Relaxed structures: P-6m2 NbN(10-12) on R-3m CuGaO2(01-12)

1 cell of NbN(10-12) on 1 of CuGaO2(01-12), with [1-210] along [2-1-10]; the film is strained by +2.0% and +0.4% in the plane and −0.5% along its normal. The learned potential PET-MAD placed the film on the substrate, for up to three pairs of terminations. DFT then relaxed up to 6 Å on each side of the interface, with the rest of the substrate held and the rest of the film rigid, and the same atoms of each slab alone.

The interface (9 Cu, 9 Ga, 10 N, 10 Nb and 18 O atoms), relaxed in r2SCAN+rVV10:
56
Lattice="2.96 0 0 0 5.9763 0 0 0 48" pbc="T T F"
O 2.959 1.851 6.717
Cu 0.001 0.082 7.287
Ga 1.479 2.864 7.304
O 0.001 4.229 7.671
O 1.481 2.615 9.221
Cu 1.483 0.838 9.722
Ga 0 3.848 9.656
O 1.481 5.037 10.195
O 0 3.352 11.594
Cu 0 1.578 12.123
Ga 1.48 4.566 12.123
O 0 5.78 12.653
O 1.48 4.085 14.05
Cu 1.48 2.311 14.58
Ga 0 5.299 14.58
O 1.48 0.537 15.109
O 0 4.818 16.507
Ga 1.48 0.056 17.036
Cu 0 3.044 17.036
O 0 1.27 17.566
O 1.48 5.551 18.963
Ga 0 0.789 19.493
Cu 1.48 3.777 19.493
O 1.48 2.003 20.022
O 0 0.308 21.42
Ga 1.48 1.522 21.949
Cu 0 4.51 21.949
O 0 2.731 22.483
O 1.478 1.04 23.899
Cu 1.478 5.21 24.304
Ga 2.958 2.246 24.391
O 1.478 3.467 24.936
O 2.959 1.87 26.434
Ga 1.479 2.954 26.823
O 1.481 4.412 27.877
Cu 2.96 1.058 28.326
Nb 0.001 4.58 29.43
N 1.481 3.283 30.364
Nb 1.481 1.091 30.594
N 0.001 5.557 31.41
Nb 0.001 3.339 31.923
N 1.481 1.842 32.717
Nb 1.481 5.616 33.11
N 0.001 4.144 33.954
Nb 0.001 1.886 34.383
N 1.481 0.424 35.201
Nb 1.481 4.168 35.616
N 0.002 2.706 36.414
Nb 0 0.448 36.875
N 1.481 4.967 37.725
Nb 1.48 2.752 38.076
N 0.001 1.284 38.834
Nb 0.003 4.944 39.473
N 1.478 3.503 40.067
Nb 1.479 1.373 40.547
N 2.959 0.352 41.268

The strained slab of P-6m2 NbN(10-12) alone (10 N and 10 Nb atoms), relaxed in r2SCAN+rVV10:
20
Lattice="2.96 0 0 0 5.9763 0 0 0 25.6" pbc="T T F"
Nb 0.001 4.735 6.913
N 1.481 3.276 7.734
Nb 1.481 1.068 8.004
N 0.001 5.532 8.861
Nb 0.001 3.312 9.309
N 1.481 1.819 10.119
Nb 1.481 5.603 10.53
N 0.001 4.125 11.366
Nb 0.001 1.881 11.789
N 1.481 0.412 12.612
Nb 1.481 4.157 13.027
N 0.002 2.694 13.825
Nb 0 0.436 14.286
N 1.482 4.955 15.137
Nb 1.481 2.74 15.487
N 0.002 1.272 16.246
Nb 0.003 4.932 16.884
N 1.478 3.491 17.478
Nb 1.479 1.361 17.958
N 2.959 0.34 18.68

The interface (9 Cu, 9 Ga, 10 N, 10 Nb and 18 O atoms), relaxed in r2SCAN+rVV10:
56
Lattice="2.96 0 0 0 5.9763 0 0 0 48" pbc="T T F"
O 2.959 1.851 7.25
Cu 0.001 0.082 7.82
Ga 1.479 2.864 7.837
O 0.001 4.229 8.205
O 1.481 2.615 9.755
Ga 0 3.848 10.189
Cu 1.483 0.838 10.255
O 1.481 5.037 10.728
O 0 3.352 12.127
Cu 0 1.578 12.657
Ga 1.48 4.566 12.657
O 0 5.78 13.186
O 1.48 4.085 14.584
Cu 1.48 2.311 15.113
Ga 0 5.299 15.113
O 1.48 0.537 15.642
O 0 4.818 17.04
Ga 1.48 0.056 17.57
Cu 0 3.044 17.57
O 0 1.27 18.099
O 1.48 5.551 19.497
Ga 0 0.789 20.026
Cu 1.48 3.777 20.026
O 1.48 2.003 20.555
O 0 0.308 21.953
Ga 1.48 1.522 22.482
Cu 0 4.51 22.482
O 0 2.745 23.008
O 1.481 1.037 24.388
Ga 0.001 2.279 24.914
Cu 1.481 5.238 24.982
O 1.481 3.455 25.541
O 0 1.684 26.77
Cu 0.006 5.888 27.233
Ga 1.479 2.722 27.455
O 0.011 4.254 28.026
N 1.49 2.369 29.31
Nb 1.491 4.43 29.676
N 0.011 5.789 30.529
Nb 0.01 2.092 30.775
N 1.49 3.579 31.676
Nb 1.49 5.79 32.11
N 0.01 1.3 32.927
Nb 0.01 3.501 33.331
N 1.49 4.982 34.173
Nb 1.491 1.242 34.582
N 0.011 2.717 35.412
Nb 0.01 4.938 35.825
N 1.491 0.436 36.638
Nb 1.49 2.689 37.092
N 0.011 4.138 37.92
Nb 0.011 0.407 38.306
N 1.491 1.887 39.122
Nb 1.491 4.146 39.647
N 0.009 5.576 40.29
Nb 0.012 1.592 40.751

The strained slab of P-6m2 NbN(10-12) alone (10 N and 10 Nb atoms), relaxed in r2SCAN+rVV10:
20
Lattice="2.96 0 0 0 5.9763 0 0 0 25.6" pbc="T T F"
N 1.491 2.522 7.09
Nb 1.491 4.377 7.42
N 0.011 5.8 8.323
Nb 0.011 2.061 8.525
N 1.491 3.576 9.452
Nb 1.491 5.793 9.874
N 0.011 1.307 10.681
Nb 0.011 3.508 11.089
N 1.491 4.989 11.934
Nb 1.491 1.251 12.338
N 0.011 2.726 13.169
Nb 0.01 4.947 13.582
N 1.491 0.445 14.395
Nb 1.49 2.697 14.849
N 0.011 4.147 15.677
Nb 0.011 0.416 16.063
N 1.491 1.896 16.879
Nb 1.492 4.155 17.404
N 0.009 5.585 18.047
Nb 0.013 1.601 18.508
